Relaxed surfaces of TiCo2Al5 (I4/mmm)

Miller indices refer to the conventional cell with roughly a = 3.9 Å, c = 14.2 Å. A slab's termination, or an adsorbate's site, needn't be the most stable one. Unless it was free, the lattice is the bulk crystal's, which may come from another functional.

A (001) slab (10 Al, 4 Co and 2 Ti atoms, net moment 2.7 μB), relaxed in r2SCAN with the first 6 atoms held:
16
Lattice="3.8809 0 0 0 3.8809 0 0 0 26.9555" pbc="T T F"
Al 0 0 12.424
Ti 1.94 1.94 12.424
Al 1.94 0 14.531
Al 0 1.94 14.531
Co 1.94 1.94 15.911
Co 0 0 16.119
Al 1.94 0 7.458
Al 0 1.94 7.458
Co 0 0 8.74
Co 1.94 1.94 8.899
Al 1.94 0 10.339
Al 0 1.94 10.339
Al 1.94 0 17.492
Al 0 1.94 17.492
Ti 0 0 19.467
Al 1.94 1.94 19.568

A (114) slab (25 Al, 10 Co and 5 Ti atoms, net moment 7.8 μB), relaxed in r2SCAN:
40
Lattice="5.4884 0 0 2.7442 9.0386 0 0 0 23.8005" pbc="T T F"
Al 1.348 1.634 7.275
Al 4.14 1.634 7.275
Al 2.744 4.174 7.426
Co 2.744 8.61 7.529
Co 5.488 8.742 7.612
Ti 5.488 4.086 7.653
Al 4.117 6.647 7.655
Al 6.86 6.647 7.655
Al 4.125 8.938 9.517
Al 6.852 8.938 9.517
Co 5.488 6.835 9.65
Ti 2.744 2.414 9.74
Al 5.488 2.377 9.727
Co 2.744 7.001 9.773
Al 4.107 4.916 9.897
Al 6.87 4.916 9.897
Al 4.114 7.237 11.702
Al 6.863 7.237 11.702
Co 2.744 5.127 11.829
Al 2.744 0.707 11.9
Ti 5.488 0.707 11.9
Co 5.488 5.326 11.971
Al 1.369 3.216 12.099
Al 4.119 3.216 12.099
Al 4.125 5.537 13.903
Al 6.851 5.537 13.903
Co 5.488 3.451 14.028
Ti 5.488 8.039 14.061
Al 2.744 8.075 14.073
Co 2.744 3.617 14.151
Al 1.381 1.514 14.283
Al 4.108 1.514 14.283
Al 1.373 3.806 16.145
Al 4.116 3.806 16.145
Ti 2.744 6.366 16.147
Co 2.744 1.711 16.189
Co 5.488 1.843 16.271
Al 5.488 6.279 16.374
Al 4.092 8.818 16.526
Al 6.885 8.818 16.526

A (116) slab (60 Al, 24 Co and 12 Ti atoms, net moment 14.5 μB), relaxed in r2SCAN:
96
Lattice="5.4884 0 0 0 21.8494 0 0 0 25.5236" pbc="T T F"
Ti 0 0.23 7.535
Al 2.744 0.432 7.452
Al 1.351 2.689 8.024
Al 4.137 2.689 8.024
Al 1.371 13.691 8.026
Al 4.118 13.691 8.026
Co 2.744 15.559 8.188
Co 2.744 4.583 8.327
Co 0 15.664 8.35
Al 1.401 17.582 8.342
Al 4.088 17.582 8.342
Co 0 4.678 8.448
Al 1.381 6.602 8.442
Al 4.107 6.602 8.442
Al 0 8.948 9.071
Al 0 19.832 9.075
Ti 2.744 19.905 9.167
Ti 2.744 8.833 9.33
Al 1.366 11.262 9.749
Al 4.122 11.262 9.749
Al 1.36 0.41 9.886
Al 4.128 0.41 9.886
Co 0 13.226 9.898
Co 0 2.348 10.018
Co 2.744 13.326 10.019
Co 2.744 2.44 10.122
Al 1.376 15.358 10.23
Al 4.112 15.358 10.23
Al 1.366 4.416 10.325
Al 4.122 4.416 10.325
Al 2.744 17.752 10.898
Al 2.744 6.767 11.024
Ti 0 17.756 10.961
Ti 0 6.815 11.057
Al 1.369 20.151 11.624
Al 4.119 20.151 11.624
Al 1.36 9.224 11.682
Al 4.129 9.224 11.682
Co 2.744 11.151 11.732
Co 2.744 0.227 11.798
Co 0 11.314 11.896
Co 0 0.392 11.98
Al 1.379 13.24 11.993
Al 4.109 13.24 11.993
Al 1.381 2.312 12.097
Al 4.107 2.312 12.097
Al 0 15.654 12.712
Ti 2.744 15.657 12.711
Al 0 4.713 12.811
Ti 2.744 4.709 12.813
Al 1.381 18.054 13.426
Al 4.107 18.054 13.426
Al 1.379 7.126 13.531
Al 4.109 7.126 13.531
Co 0 19.974 13.544
Co 0 9.052 13.627
Co 2.744 20.139 13.726
Co 2.744 9.215 13.791
Al 1.36 11.143 13.842
Al 4.129 11.143 13.842
Al 1.369 0.215 13.899
Al 4.119 0.215 13.899
Ti 0 13.552 14.466
Al 2.744 13.599 14.5
Ti 0 2.61 14.562
Al 2.744 2.615 14.625
Al 1.366 15.95 15.199
Al 4.122 15.95 15.199
Al 1.376 5.009 15.293
Al 4.112 5.009 15.293
Co 2.744 17.926 15.401
Co 2.744 7.04 15.505
Co 0 18.018 15.505
Co 0 7.14 15.626
Al 1.36 19.956 15.637
Al 4.128 19.956 15.637
Al 1.366 9.105 15.775
Al 4.122 9.105 15.775
Ti 2.744 11.533 16.193
Al 0 0.535 16.448
Ti 2.744 0.462 16.357
Al 0 11.418 16.452
Al 1.381 13.764 17.082
Al 4.107 13.764 17.082
Co 0 15.688 17.076
Al 1.401 2.784 17.182
Al 4.088 2.784 17.182
Co 0 4.703 17.174
Co 2.744 15.783 17.196
Co 2.744 4.808 17.335
Al 1.371 6.675 17.497
Al 4.118 6.675 17.497
Al 1.351 17.678 17.499
Al 4.137 17.678 17.499
Ti 0 20.136 17.988
Al 2.744 19.934 18.072

A (101) slab (30 Al, 12 Co and 6 Ti atoms, net moment 9.3 μB), relaxed in r2SCAN:
48
Lattice="7.6879 0 0 1.9591 7.5104 0 0 0 25.9395" pbc="T T F"
Al 9.11 5.639 7.43
Al 2.54 3.295 7.834
Al 3.533 7.156 7.826
Co 3.42 1.098 8.332
Co 4.368 4.892 8.278
Al 5.236 2.646 8.63
Al 6.256 6.388 8.583
Ti 6.694 0.217 9.222
Ti 7.702 4.048 9.23
Al 1.466 1.625 9.754
Al 2.49 5.365 9.84
Co 3.26 3.148 10.158
Co 4.236 6.93 10.156
Al 4.241 0.89 10.526
Al 5.21 4.668 10.496
Al 6.701 2.263 11.051
Al 7.652 6.025 11.09
Al 1.478 3.62 11.644
Al 2.462 7.384 11.65
Co 2.472 1.362 12.066
Co 3.466 5.111 12.074
Al 4.249 2.901 12.416
Al 5.226 6.66 12.419
Ti 5.729 0.511 12.97
Ti 6.708 4.266 12.97
Al 0.503 1.872 13.521
Al 1.48 5.632 13.523
Co 2.263 3.421 13.866
Co 3.256 7.171 13.874
Al 3.267 1.148 14.289
Al 4.251 4.912 14.296
Al 5.765 2.508 14.85
Al 6.716 6.269 14.888
Al 7.217 0.132 15.413
Al 8.207 3.865 15.443
Co 1.493 1.602 15.784
Co 2.469 5.384 15.781
Al 3.239 3.167 16.099
Al 4.263 6.908 16.185
Ti 4.763 0.805 16.718
Ti 5.715 4.485 16.71
Al 8.18 5.886 17.31
Al 7.16 2.144 17.357
Co 2.309 7.434 17.608
Co 1.361 3.641 17.661
Al 2.196 1.376 18.113
Al 3.189 5.238 18.105
Al 4.307 2.894 18.51
